Relaxed structures from a DFT study of Mn on Hf's site in HfO2 (P21/c)

They can include metastable forms, forms that only their symmetry keeps from distorting, and reference structures, such as a clean host or a free molecule. Many lattices were held, and may come from another functional. Learned potentials proposed many of the starting structures, and made any amorphous part.

A supercell with the defect (47 Hf, 1 Mn and 96 O atoms, charge +1, net moment 2 μB), relaxed in HSE06:
144
Lattice="-4.2489 10.3633 -5.2169 4.2489 10.3633 5.2169 11.0918 -5.1816 -5.2374" pbc="T T T"
Mn 7.847 5.303 -8.673
O 6.275 6.453 -8.078
O 6.761 3.9 -7.735
O 6.616 9.021 -7.712
O 8.482 6.018 -7.078
O 3.4 6.078 -7.05
O 8.484 0.852 -7.023
O 8.482 11.227 -7.042
Hf 5.103 4.974 -6.779
Hf 5.071 10.165 -6.743
Hf 7.328 2.374 -6.302
Hf 2.195 7.559 -6.308
Hf 7.307 7.573 -6.34
O 9.051 -1.759 -6.042
O 3.917 3.482 -6.031
O 9.04 3.46 -6.026
O 9.028 8.629 -6.047
O -1.202 8.652 -6.01
O 3.904 8.655 -6.025
O 10.61 -3.759 -5.544
O 10.851 6.437 -5.354
O 5.75 6.457 -5.398
O 10.875 11.684 -5.361
O 5.745 1.259 -5.341
O 10.854 1.257 -5.349
O 0.611 6.452 -5.331
O 0.6 11.614 -5.327
O 5.749 11.629 -5.339
O 6.221 3.932 -5.125
O 1.106 9.107 -5.107
O 6.227 9.11 -5.12
O 8.063 6.88 -4.475
O 8.049 1.725 -4.423
O 2.942 6.886 -4.431
O -2.383 11.93 -4.395
O 2.93 12.079 -4.425
O 8.078 12.103 -4.428
Hf 4.653 2.809 -4.152
Hf 9.762 7.995 -4.155
Hf 9.811 13.235 -4.159
Hf 9.746 -2.35 -4.11
Hf 9.77 2.802 -4.141
Hf -0.466 7.986 -4.145
Hf 4.656 7.993 -4.149
Hf -0.519 13.122 -4.109
Hf 4.65 13.177 -4.142
Hf 6.859 0.224 -3.701
Hf 11.98 0.214 -3.71
Hf 1.761 5.395 -3.698
Hf 6.881 5.399 -3.714
Hf 11.979 5.4 -3.714
Hf 1.762 10.58 -3.704
Hf 6.89 10.599 -3.71
Hf 11.987 10.593 -3.698
Hf 6.875 15.767 -3.701
O 8.579 -0.849 -3.419
O 3.458 4.279 -3.391
O 8.589 4.304 -3.42
O -1.686 9.511 -3.387
O 3.47 9.485 -3.418
O 8.596 9.493 -3.426
O 3.464 14.666 -3.402
O 8.597 14.668 -3.411
O 5.305 6.504 -2.751
O 5.298 1.338 -2.728
O 10.426 1.331 -2.731
O 0.197 6.51 -2.725
O 10.416 6.524 -2.743
O 0.17 11.676 -2.724
O 5.309 11.701 -2.737
O 10.437 11.749 -2.733
O 5.313 16.876 -2.725
O 5.781 -1.334 -2.505
O 0.668 3.83 -2.495
O 5.781 3.849 -2.496
O 10.901 3.845 -2.509
O 0.637 9.02 -2.508
O 5.783 9.028 -2.51
O 10.903 9.043 -2.507
O 0.647 14.186 -2.503
O 5.783 14.219 -2.503
O 2.511 0.881 -1.837
O 7.604 0.883 -1.813
O 2.497 6.032 -1.808
O 12.709 6.035 -1.835
O 7.626 6.069 -1.843
O 2.488 11.229 -1.813
O 7.622 11.243 -1.829
O 2.495 16.425 -1.817
Hf 4.22 -0.215 -1.536
Hf 4.208 4.943 -1.525
Hf -0.88 4.96 -1.523
Hf 9.331 4.962 -1.54
Hf -0.856 10.127 -1.504
Hf 4.221 10.145 -1.538
Hf 9.334 10.153 -1.538
Hf -0.891 15.338 -1.526
Hf 4.221 15.329 -1.532
Hf 1.334 2.35 -1.101
Hf 6.427 2.377 -1.082
Hf 11.567 2.372 -1.086
Hf 1.331 7.541 -1.085
Hf 6.444 7.553 -1.102
Hf 11.541 7.553 -1.097
Hf 1.329 12.739 -1.085
Hf 6.448 12.742 -1.1
Hf 1.36 17.917 -1.1
O 3.003 3.423 -0.755
O 13.312 3.438 -0.83
O 8.139 3.48 -0.797
O 3.043 8.633 -0.815
O 8.155 8.653 -0.81
O 3.035 13.832 -0.804
O 4.881 6.423 -0.137
O 9.984 6.434 -0.13
O 4.877 11.623 -0.131
O 0.231 3.93 0.133
O 5.297 3.896 0.128
O 10.471 3.926 0.102
O 0.252 9.102 0.113
O 5.347 9.102 0.106
O 10.465 9.107 0.098
O 0.226 14.319 0.116
O 5.349 14.296 0.103
O 0.216 19.763 0.19
O 2.079 6.874 0.788
O 7.182 6.885 0.783
O 12.275 6.922 0.799
O 2.062 12.09 0.802
O 7.194 12.073 0.771
O 2.058 17.295 0.811
Hf 3.79 7.971 1.065
Hf 8.896 7.984 1.068
Hf 3.783 13.173 1.073
Hf 5.997 5.381 1.507
Hf 6.017 10.579 1.503
O 2.574 4.259 1.829
O 2.603 9.473 1.787
O 7.717 9.476 1.804
O 2.615 14.687 1.802
O 4.438 6.489 2.474
O 4.447 11.683 2.473
O 4.915 9.003 2.727
Hf 3.333 10.115 3.644
